Relaxed crystal structures

Ba2Pb (Pnma), relaxed in HSE06:
{"group": "Pnma", "cell": {"a": 8.863, "b": 5.752, "c": 10.717}, "sites": [["Ba", "4c", 0.0184, 0.25, 0.1791], ["Ba", "4c", 0.1554, 0.25, 0.5797], ["Pb", "4c", 0.2489, 0.25, 0.899]]}

KBaBi (Pnma), relaxed in HSE06:
{"group": "Pnma", "cell": {"a": 8.97, "b": 5.306, "c": 10.881}, "sites": [["Ba", "4c", 0.0458, 0.25, 0.1725], ["K", "4c", 0.1334, 0.25, 0.5582], ["Bi", "4c", 0.2297, 0.25, 0.8722]]}

CsBaBi (Pnma), relaxed in HSE06:
{"group": "Pnma", "cell": {"a": 10.003, "b": 5.953, "c": 10.253}, "sites": [["Cs", "4c", 0.012, 0.25, 0.1726], ["Ba", "4c", 0.1506, 0.25, 0.5835], ["Bi", "4c", 0.2959, 0.25, 0.8994]]}

KBaBi (P63/mmc), relaxed in HSE06:
{"group": "P6_3/mmc", "cell": {"a": 6.126, "c": 7.564}, "sites": [["K", "2a", 0, 0, 0], ["Ba", "2c", "1/3", "2/3", 0.25], ["Bi", "2d", "1/3", "2/3", 0.75]]}

RbBaBi (Pnma), relaxed in HSE06:
{"group": "Pnma", "cell": {"a": 9.511, "b": 5.866, "c": 10.386}, "sites": [["Rb", "4c", 0.0138, 0.25, 0.1778], ["Ba", "4c", 0.1557, 0.25, 0.5842], ["Bi", "4c", 0.2825, 0.25, 0.9021]]}

RbBaBi (Pnma), relaxed in HSE06:
{"group": "Pnma", "cell": {"a": 9.068, "b": 5.391, "c": 11.255}, "sites": [["Ba", "4c", 0.0479, 0.25, 0.1672], ["Rb", "4c", 0.1312, 0.25, 0.5573], ["Bi", "4c", 0.2169, 0.25, 0.8712]]}

BaSrPb (Pnma), relaxed in HSE06:
{"group": "Pnma", "cell": {"a": 9.017, "b": 5.542, "c": 10.239}, "sites": [["Ba", "4c", 0.023, 0.25, 0.1801], ["Sr", "4c", 0.1481, 0.25, 0.5744], ["Pb", "4c", 0.2636, 0.25, 0.8942]]}

Ba2Sn (Pnma), relaxed in HSE06:
{"group": "Pnma", "cell": {"a": 8.818, "b": 5.68, "c": 10.654}, "sites": [["Ba", "4c", 0.0197, 0.25, 0.1778], ["Ba", "4c", 0.154, 0.25, 0.579], ["Sn", "4c", 0.2493, 0.25, 0.8974]]}

RaBaSi (Pnma), relaxed in HSE06:
{"group": "Pnma", "cell": {"a": 8.489, "b": 5.511, "c": 10.429}, "sites": [["Ba", "4c", 0.0141, 0.25, 0.1657], ["Ra", "4c", 0.1449, 0.25, 0.584], ["Si", "4c", 0.2388, 0.25, 0.9017]]}

RaBaPb (Pnma), relaxed in HSE06:
{"group": "Pnma", "cell": {"a": 8.821, "b": 5.867, "c": 11.059}, "sites": [["Ba", "4c", 0.0156, 0.25, 0.1755], ["Ra", "4c", 0.155, 0.25, 0.5788], ["Pb", "4c", 0.2353, 0.25, 0.899]]}
